Relaxed structures from a DFT study of O at the coincidence interface of Cu(111) with Ti-terminated TiN(111)

They can include metastable forms and reference structures, such as a clean host or a free molecule. Learned potentials proposed many of the starting structures, and made any amorphous part.

A slab (Cu84N27OTi36, net moment 3.7 μB), relaxed in r2SCAN with the first 30 atoms held:
148
Lattice="7.5849 4.3791 0 -7.5849 4.3791 0 0 0 34.93" pbc="T T F"
N -1.696 2.94 12.618
N 3.361 2.94 12.618
N 0.833 7.319 12.618
N 0.833 1.48 12.66
N -4.224 4.399 12.66
N 0.833 4.399 12.66
N 5.889 4.399 12.66
N -1.696 5.859 12.66
N 3.361 5.859 12.66
Ti -2.523 1.507 13.802
Ti 2.534 1.507 13.802
Ti -0.041 2.94 13.802
Ti 5.015 2.94 13.802
Ti -2.523 4.372 13.802
Ti 2.534 4.372 13.802
Ti 0.006 5.886 13.802
Ti 2.487 7.319 13.802
Ti 0.006 8.751 13.802
Cu -1.696 2.94 16.009
Cu 3.361 2.94 16.009
Cu 0.833 7.319 16.009
Cu -0.502 0.866 16.082
Cu -4.089 2.943 16.082
Cu 0.968 2.943 16.082
Cu -5.553 5.011 16.082
Cu -0.496 5.011 16.082
Cu 4.561 5.011 16.082
Cu -3.03 5.244 16.082
Cu 2.026 5.245 16.082
Cu -1.56 7.322 16.082
O 0.833 4.398 5.351
Ti 0.015 2.984 6.434
Ti 2.468 4.4 6.434
Ti 0.015 5.816 6.434
Ti -0.006 0.02 6.519
Ti -2.54 1.484 6.52
Ti 2.527 1.465 6.526
Ti 5.044 2.936 6.52
Ti -5.058 2.955 6.526
Ti -2.556 4.399 6.526
N -0.856 1.474 7.646
N 4.211 4.399 7.646
N -0.856 7.325 7.646
N -3.379 2.936 7.674
N 1.675 2.94 7.651
N -5.913 4.399 7.674
N -0.852 4.399 7.651
N -3.379 5.862 7.674
N 1.675 5.859 7.651
Ti 0.822 1.48 8.877
Ti -1.69 2.93 8.881
Ti 3.367 2.949 8.881
Ti -4.224 4.399 8.892
Ti 0.833 4.399 8.863
Ti 5.889 4.399 8.878
Ti 3.366 5.849 8.877
Ti -1.69 5.868 8.877
Ti 0.822 7.319 8.881
N -0.009 0.02 10.151
N -2.538 1.481 10.151
N 2.516 1.484 10.151
N -5.07 2.936 10.151
N -0.01 2.941 10.151
N 5.045 2.939 10.151
N -2.533 4.399 10.151
N 2.517 4.399 10.151
N -0.009 5.858 10.151
Ti -0.851 1.476 11.424
Ti -3.386 2.939 11.424
Ti 1.67 2.94 11.421
Ti -5.907 4.404 11.424
Ti -0.85 4.404 11.421
Ti 4.206 4.404 11.424
Ti -3.379 5.855 11.424
Ti 1.677 5.855 11.421
Ti -0.858 7.319 11.424
Cu -2.936 2.19 18.154
Cu -0.421 2.241 18.154
Cu 2.12 2.19 18.154
Cu -6.779 4.393 18.155
Cu -4.222 4.401 18.158
Cu -1.722 4.393 18.155
Cu 0.835 4.401 18.159
Cu 3.334 4.393 18.154
Cu 5.891 4.401 18.158
Cu -2.949 6.62 18.154
Cu -0.408 6.569 18.154
Cu 2.108 6.62 18.154
Cu -1.688 1.483 20.222
Cu 0.836 1.481 20.215
Cu -5.488 3.676 20.222
Cu -2.961 3.667 20.223
Cu -0.431 3.676 20.222
Cu 2.095 3.667 20.223
Cu 4.625 3.676 20.222
Cu -4.216 5.862 20.222
Cu -1.693 5.86 20.215
Cu 0.84 5.862 20.222
Cu 3.364 5.86 20.215
Cu -0.433 8.046 20.223
Cu -0.429 0.752 22.286
Cu -4.223 2.941 22.286
Cu -1.694 2.942 22.286
Cu 0.834 2.941 22.286
Cu 3.363 2.942 22.285
Cu -5.486 5.132 22.285
Cu -2.957 5.131 22.286
Cu -0.43 5.132 22.285
Cu 2.1 5.131 22.286
Cu 4.627 5.132 22.285
Cu -1.694 7.32 22.286
Cu 0.835 7.321 22.286
Cu -2.955 2.214 24.352
Cu -0.427 2.213 24.352
Cu 2.101 2.214 24.351
Cu -6.748 4.403 24.352
Cu -4.22 4.403 24.351
Cu -1.691 4.403 24.351
Cu 0.837 4.403 24.351
Cu 3.365 4.403 24.351
Cu 5.893 4.403 24.351
Cu -2.955 6.593 24.352
Cu -0.427 6.593 24.351
Cu 2.101 6.593 24.352
Cu -1.688 1.486 26.411
Cu 0.84 1.485 26.41
Cu -5.481 3.675 26.411
Cu -2.953 3.676 26.411
Cu -0.424 3.675 26.411
Cu 2.104 3.676 26.411
Cu 4.633 3.675 26.411
Cu -4.217 5.865 26.411
Cu -1.688 5.865 26.41
Cu 0.84 5.865 26.411
Cu 3.369 5.864 26.41
Cu -0.424 8.055 26.411
Cu -0.424 0.756 28.452
Cu -4.217 2.945 28.452
Cu -1.689 2.946 28.453
Cu 0.839 2.945 28.452
Cu 3.368 2.946 28.453
Cu -5.481 5.135 28.452
Cu -2.953 5.135 28.452
Cu -0.424 5.135 28.452
Cu 2.104 5.135 28.452
Cu 4.632 5.135 28.452
Cu -1.689 7.324 28.452
Cu 0.84 7.325 28.453

A slab (Cu84N27OTi36, net moment 5 μB), relaxed in r2SCAN with the first 30 atoms held:
148
Lattice="7.5849 4.3791 0 -7.5849 4.3791 0 0 0 34.93" pbc="T T F"
N -1.696 2.94 12.618
N 3.361 2.94 12.618
N 0.833 7.319 12.618
N 0.833 1.48 12.66
N -4.224 4.399 12.66
N 0.833 4.399 12.66
N 5.889 4.399 12.66
N -1.696 5.859 12.66
N 3.361 5.859 12.66
Ti -2.523 1.507 13.802
Ti 2.534 1.507 13.802
Ti -0.041 2.94 13.802
Ti 5.015 2.94 13.802
Ti -2.523 4.372 13.802
Ti 2.534 4.372 13.802
Ti 0.006 5.886 13.802
Ti 2.487 7.319 13.802
Ti 0.006 8.751 13.802
Cu -1.696 2.94 16.009
Cu 3.361 2.94 16.009
Cu 0.833 7.319 16.009
Cu -0.502 0.866 16.082
Cu -4.089 2.943 16.082
Cu 0.968 2.943 16.082
Cu -5.553 5.011 16.082
Cu -0.496 5.011 16.082
Cu 4.561 5.011 16.082
Cu -3.03 5.244 16.082
Cu 2.026 5.245 16.082
Cu -1.56 7.322 16.082
O -0.853 1.48 5.301
Ti -0.049 0.088 6.44
Ti -2.46 1.48 6.44
Ti -0.049 2.872 6.44
Ti 2.521 1.48 6.519
Ti -5.064 2.944 6.505
Ti 5.045 2.937 6.519
Ti -2.539 4.401 6.52
Ti 2.522 4.394 6.505
Ti -0.016 5.86 6.505
N -3.38 2.934 7.648
N 1.67 2.941 7.648
N -5.915 4.397 7.648
N -0.848 4.395 7.648
N 4.205 4.405 7.648
N 1.676 5.859 7.647
N -0.848 7.323 7.648
N -3.381 5.859 7.653
N -0.853 1.48 7.769
Ti 0.854 1.48 8.888
Ti 3.364 2.935 8.879
Ti -1.706 2.958 8.892
Ti -4.221 4.404 8.875
Ti 0.83 4.394 8.862
Ti 5.879 4.38 8.887
Ti -1.701 5.859 8.875
Ti 3.367 5.859 8.863
Ti 0.83 7.323 8.867
N -5.068 2.939 10.144
N 2.518 4.4 10.144
N -0.009 5.86 10.144
N -0.008 0.017 10.151
N -2.541 1.48 10.151
N 2.52 1.48 10.155
N -0.009 2.942 10.151
N 5.045 2.939 10.155
N -2.539 4.399 10.155
Ti -0.851 1.476 11.423
Ti -3.388 2.938 11.425
Ti 1.67 2.942 11.425
Ti -5.907 4.402 11.425
Ti -0.849 4.405 11.426
Ti 4.204 4.405 11.425
Ti -3.379 5.855 11.423
Ti 1.678 5.855 11.42
Ti -0.856 7.318 11.425
Cu -2.936 2.189 18.154
Cu -0.421 2.24 18.154
Cu 2.12 2.19 18.154
Cu -6.779 4.393 18.155
Cu -4.222 4.401 18.158
Cu -1.722 4.393 18.155
Cu 0.835 4.401 18.158
Cu 3.334 4.393 18.154
Cu 5.892 4.401 18.158
Cu -2.949 6.62 18.154
Cu -0.408 6.569 18.154
Cu 2.107 6.62 18.154
Cu -1.688 1.482 20.222
Cu 0.836 1.48 20.215
Cu -5.488 3.675 20.222
Cu -2.961 3.666 20.222
Cu -0.431 3.675 20.222
Cu 2.095 3.667 20.223
Cu 4.625 3.675 20.222
Cu -4.216 5.861 20.222
Cu -1.693 5.859 20.215
Cu 0.84 5.861 20.222
Cu 3.364 5.859 20.215
Cu -0.433 8.046 20.223
Cu -0.429 0.751 22.286
Cu -4.223 2.94 22.286
Cu -1.694 2.941 22.285
Cu 0.834 2.94 22.286
Cu 3.363 2.941 22.285
Cu -5.486 5.131 22.285
Cu -2.957 5.13 22.286
Cu -0.43 5.131 22.285
Cu 2.1 5.13 22.286
Cu 4.627 5.131 22.285
Cu -1.695 7.319 22.286
Cu 0.835 7.32 22.286
Cu -2.956 2.213 24.351
Cu -0.427 2.212 24.352
Cu 2.101 2.213 24.351
Cu -6.748 4.402 24.351
Cu -4.22 4.402 24.351
Cu -1.691 4.402 24.351
Cu 0.837 4.402 24.351
Cu 3.365 4.402 24.351
Cu 5.893 4.402 24.351
Cu -2.955 6.591 24.352
Cu -0.427 6.592 24.351
Cu 2.101 6.591 24.352
Cu -1.688 1.485 26.411
Cu 0.84 1.484 26.41
Cu -5.481 3.674 26.411
Cu -2.953 3.674 26.411
Cu -0.424 3.674 26.411
Cu 2.104 3.674 26.411
Cu 4.632 3.674 26.411
Cu -4.217 5.864 26.411
Cu -1.688 5.863 26.41
Cu 0.84 5.864 26.411
Cu 3.369 5.863 26.41
Cu -0.424 8.053 26.411
Cu -0.425 0.755 28.452
Cu -4.217 2.944 28.452
Cu -1.689 2.944 28.453
Cu 0.839 2.944 28.452
Cu 3.368 2.944 28.453
Cu -5.481 5.133 28.452
Cu -2.953 5.134 28.452
Cu -0.424 5.133 28.452
Cu 2.104 5.134 28.452
Cu 4.632 5.133 28.452
Cu -1.689 7.323 28.452
Cu 0.84 7.323 28.453

A slab (Cu84N27OTi36, net moment 5.6 μB), relaxed in r2SCAN with the first 30 atoms held:
148
Lattice="7.5849 4.3791 0 -7.5849 4.3791 0 0 0 34.93" pbc="T T F"
N -1.696 2.94 12.618
N 3.361 2.94 12.618
N 0.833 7.319 12.618
N 0.833 1.48 12.66
N -4.224 4.399 12.66
N 0.833 4.399 12.66
N 5.889 4.399 12.66
N -1.696 5.859 12.66
N 3.361 5.859 12.66
Ti -2.523 1.507 13.802
Ti 2.534 1.507 13.802
Ti -0.041 2.94 13.802
Ti 5.015 2.94 13.802
Ti -2.523 4.372 13.802
Ti 2.534 4.372 13.802
Ti 0.006 5.886 13.802
Ti 2.487 7.319 13.802
Ti 0.006 8.751 13.802
Cu -1.696 2.94 16.009
Cu 3.361 2.94 16.009
Cu 0.833 7.319 16.009
Cu -0.502 0.866 16.082
Cu -4.089 2.943 16.082
Cu 0.968 2.943 16.082
Cu -5.553 5.011 16.082
Cu -0.496 5.011 16.082
Cu 4.561 5.011 16.082
Cu -3.03 5.244 16.082
Cu 2.026 5.245 16.082
Cu -1.56 7.322 16.082
Ti -0.01 0.02 6.502
Ti -2.538 1.48 6.502
Ti 2.518 1.48 6.502
Ti -5.067 2.939 6.502
Ti -0.01 2.939 6.502
Ti 5.046 2.939 6.502
Ti -2.538 4.399 6.502
Ti 2.518 4.399 6.502
Ti -0.01 5.859 6.502
N -0.853 1.48 7.656
N -3.381 2.939 7.656
N 1.676 2.939 7.656
N -5.909 4.399 7.656
N -0.853 4.399 7.656
N 4.204 4.399 7.656
N -3.381 5.859 7.656
N 1.676 5.859 7.656
N -0.853 7.319 7.656
Ti 0.833 1.48 8.877
Ti -1.695 2.939 8.881
Ti 3.361 2.939 8.881
Ti -4.224 4.399 8.877
Ti 0.833 4.399 8.877
Ti 5.889 4.399 8.877
Ti -1.696 5.859 8.877
Ti 3.361 5.859 8.877
Ti 0.833 7.318 8.881
N -0.01 0.02 10.15
N -2.538 1.48 10.15
N 2.519 1.48 10.15
N -5.067 2.94 10.15
N -0.011 2.94 10.15
N 5.046 2.94 10.15
N -2.538 4.399 10.15
N 2.519 4.399 10.15
N -0.01 5.86 10.15
Ti -0.85 1.476 11.424
Ti -3.386 2.939 11.424
Ti 1.67 2.939 11.424
Ti -5.907 4.404 11.424
Ti -0.851 4.404 11.424
Ti 4.206 4.404 11.424
Ti -3.379 5.855 11.424
Ti 1.678 5.855 11.424
Ti -0.858 7.319 11.424
Cu -2.935 2.19 18.153
Cu -0.419 2.24 18.154
Cu 2.122 2.189 18.154
Cu -6.778 4.392 18.152
Cu -4.221 4.401 18.159
Cu -1.722 4.393 18.155
Cu 0.836 4.401 18.16
Cu 3.336 4.393 18.155
Cu 5.892 4.401 18.159
Cu -2.948 6.62 18.152
Cu -0.407 6.569 18.154
Cu 2.109 6.619 18.155
Cu -1.685 1.482 20.221
Cu 0.838 1.48 20.216
Cu -5.485 3.675 20.222
Cu -2.959 3.666 20.222
Cu -0.43 3.675 20.222
Cu 2.099 3.666 20.223
Cu 4.628 3.675 20.221
Cu -4.213 5.862 20.222
Cu -1.69 5.86 20.216
Cu 0.843 5.863 20.222
Cu 3.367 5.859 20.215
Cu -0.43 8.046 20.222
Cu -0.426 0.754 22.285
Cu -4.22 2.94 22.285
Cu -1.692 2.94 22.288
Cu 0.839 2.942 22.284
Cu 3.37 2.941 22.288
Cu -5.48 5.134 22.284
Cu -2.952 5.129 22.286
Cu -0.424 5.132 22.284
Cu 2.103 5.13 22.284
Cu 4.63 5.13 22.284
Cu -1.688 7.32 22.285
Cu 0.839 7.323 22.288
Cu 2.104 2.217 24.35
Cu -4.215 4.403 24.349
Cu 5.899 4.402 24.349
Cu -2.958 2.208 24.354
Cu -0.42 2.217 24.35
Cu -6.743 4.412 24.353
Cu -1.682 4.402 24.35
Cu 0.843 4.403 24.355
Cu 3.367 4.402 24.351
Cu -2.942 6.587 24.353
Cu -0.42 6.589 24.35
Cu 2.104 6.589 24.351
Cu -1.677 1.488 26.393
Cu 0.847 1.503 26.433
Cu -5.475 3.666 26.392
Cu -2.941 3.678 26.392
Cu -0.412 3.678 26.427
Cu 2.103 3.678 26.428
Cu 4.631 3.677 26.392
Cu -4.217 5.867 26.393
Cu -1.666 5.855 26.433
Cu 0.845 5.857 26.428
Cu 3.357 5.853 26.433
Cu -0.419 8.048 26.392
Cu -0.427 0.738 28.434
Cu -1.714 2.926 28.424
Cu 3.406 2.926 28.425
Cu -4.201 2.961 28.434
Cu -5.465 5.117 28.435
Cu -2.965 5.135 28.434
Cu 4.657 5.134 28.434
Cu -1.693 7.34 28.434
Cu 0.845 7.36 28.425
Cu 0.848 2.862 28.542
Cu -0.488 5.176 28.543
Cu 2.179 5.174 28.544
O 0.844 4.402 29.602

A slab (Cu84N27OTi36, net moment 5.6 μB), relaxed in r2SCAN with the first 30 atoms held:
148
Lattice="7.5849 4.3791 0 -7.5849 4.3791 0 0 0 34.93" pbc="T T F"
N -1.696 2.94 12.618
N 3.361 2.94 12.618
N 0.833 7.319 12.618
N 0.833 1.48 12.66
N -4.224 4.399 12.66
N 0.833 4.399 12.66
N 5.889 4.399 12.66
N -1.696 5.859 12.66
N 3.361 5.859 12.66
Ti -2.523 1.507 13.802
Ti 2.534 1.507 13.802
Ti -0.041 2.94 13.802
Ti 5.015 2.94 13.802
Ti -2.523 4.372 13.802
Ti 2.534 4.372 13.802
Ti 0.006 5.886 13.802
Ti 2.487 7.319 13.802
Ti 0.006 8.751 13.802
Cu -1.696 2.94 16.009
Cu 3.361 2.94 16.009
Cu 0.833 7.319 16.009
Cu -0.502 0.866 16.082
Cu -4.089 2.943 16.082
Cu 0.968 2.943 16.082
Cu -5.553 5.011 16.082
Cu -0.496 5.011 16.082
Cu 4.561 5.011 16.082
Cu -3.03 5.244 16.082
Cu 2.026 5.245 16.082
Cu -1.56 7.322 16.082
Ti -0.01 0.02 6.502
Ti -2.538 1.48 6.502
Ti 2.518 1.48 6.502
Ti -5.067 2.939 6.502
Ti -0.01 2.939 6.502
Ti 5.046 2.939 6.502
Ti -2.538 4.399 6.502
Ti 2.518 4.399 6.502
Ti -0.01 5.859 6.502
N -0.853 1.48 7.656
N -3.381 2.939 7.656
N 1.676 2.939 7.656
N -5.909 4.399 7.656
N -0.853 4.399 7.656
N 4.204 4.399 7.656
N -3.381 5.859 7.656
N 1.676 5.859 7.656
N -0.853 7.319 7.656
Ti 0.833 1.48 8.877
Ti -1.695 2.939 8.881
Ti 3.361 2.939 8.881
Ti -4.224 4.399 8.877
Ti 0.833 4.399 8.877
Ti 5.889 4.399 8.877
Ti -1.696 5.859 8.877
Ti 3.361 5.859 8.877
Ti 0.833 7.319 8.881
N -0.01 0.02 10.15
N -2.538 1.48 10.15
N 2.519 1.48 10.149
N -5.067 2.94 10.15
N -0.011 2.94 10.15
N 5.046 2.94 10.15
N -2.538 4.399 10.15
N 2.519 4.399 10.15
N -0.01 5.859 10.15
Ti -0.851 1.476 11.425
Ti -3.386 2.94 11.424
Ti 1.671 2.94 11.424
Ti -5.907 4.404 11.424
Ti -0.85 4.404 11.424
Ti 4.206 4.404 11.424
Ti -3.379 5.855 11.424
Ti 1.678 5.855 11.424
Ti -0.858 7.319 11.424
Cu -2.937 2.187 18.154
Cu -0.421 2.238 18.154
Cu 2.119 2.187 18.154
Cu -6.78 4.391 18.154
Cu -4.223 4.398 18.158
Cu -1.724 4.39 18.153
Cu 0.834 4.399 18.158
Cu 3.334 4.39 18.154
Cu 5.891 4.398 18.159
Cu -2.95 6.618 18.154
Cu -0.408 6.566 18.153
Cu 2.106 6.617 18.154
Cu -1.688 1.478 20.221
Cu 0.835 1.476 20.216
Cu -5.488 3.672 20.222
Cu -2.961 3.662 20.225
Cu -0.431 3.671 20.221
Cu 2.094 3.662 20.222
Cu 4.624 3.671 20.223
Cu -4.217 5.856 20.221
Cu -1.693 5.855 20.212
Cu 0.839 5.858 20.224
Cu 3.363 5.855 20.212
Cu -0.433 8.041 20.221
Cu -0.428 0.746 22.288
Cu -4.222 2.933 22.283
Cu -1.691 2.934 22.286
Cu 0.834 2.934 22.288
Cu 3.36 2.934 22.286
Cu -5.487 5.126 22.288
Cu -2.956 5.125 22.283
Cu -0.43 5.127 22.282
Cu 2.1 5.125 22.283
Cu 4.626 5.126 22.282
Cu -1.695 7.313 22.282
Cu 0.834 7.318 22.286
Cu -2.952 2.202 24.348
Cu -4.217 4.394 24.347
Cu -1.686 4.392 24.347
Cu 0.837 4.398 24.347
Cu 3.361 4.393 24.348
Cu 5.891 4.393 24.348
Cu -2.959 6.58 24.348
Cu -0.428 6.589 24.348
Cu 2.102 6.589 24.347
Cu -0.425 2.203 24.361
Cu 2.099 2.204 24.361
Cu -6.748 4.397 24.36
Cu -1.679 1.463 26.424
Cu 0.839 1.475 26.434
Cu -5.475 3.679 26.423
Cu -2.943 3.659 26.393
Cu -0.409 3.663 26.423
Cu 2.087 3.662 26.423
Cu 4.62 3.658 26.394
Cu -4.228 5.843 26.423
Cu -1.689 5.855 26.385
Cu 0.839 5.867 26.394
Cu 3.368 5.854 26.385
Cu -0.431 8.06 26.423
Cu -4.203 2.921 28.429
Cu -1.716 2.95 28.432
Cu 3.393 2.949 28.434
Cu -2.935 5.117 28.429
Cu -0.428 5.143 28.429
Cu 2.107 5.142 28.429
Cu 4.614 5.117 28.429
Cu -1.703 7.301 28.429
Cu 0.839 7.283 28.433
Cu -0.486 0.71 28.56
Cu 0.837 3.008 28.559
Cu -5.417 5.084 28.56
O 0.843 1.476 29.637
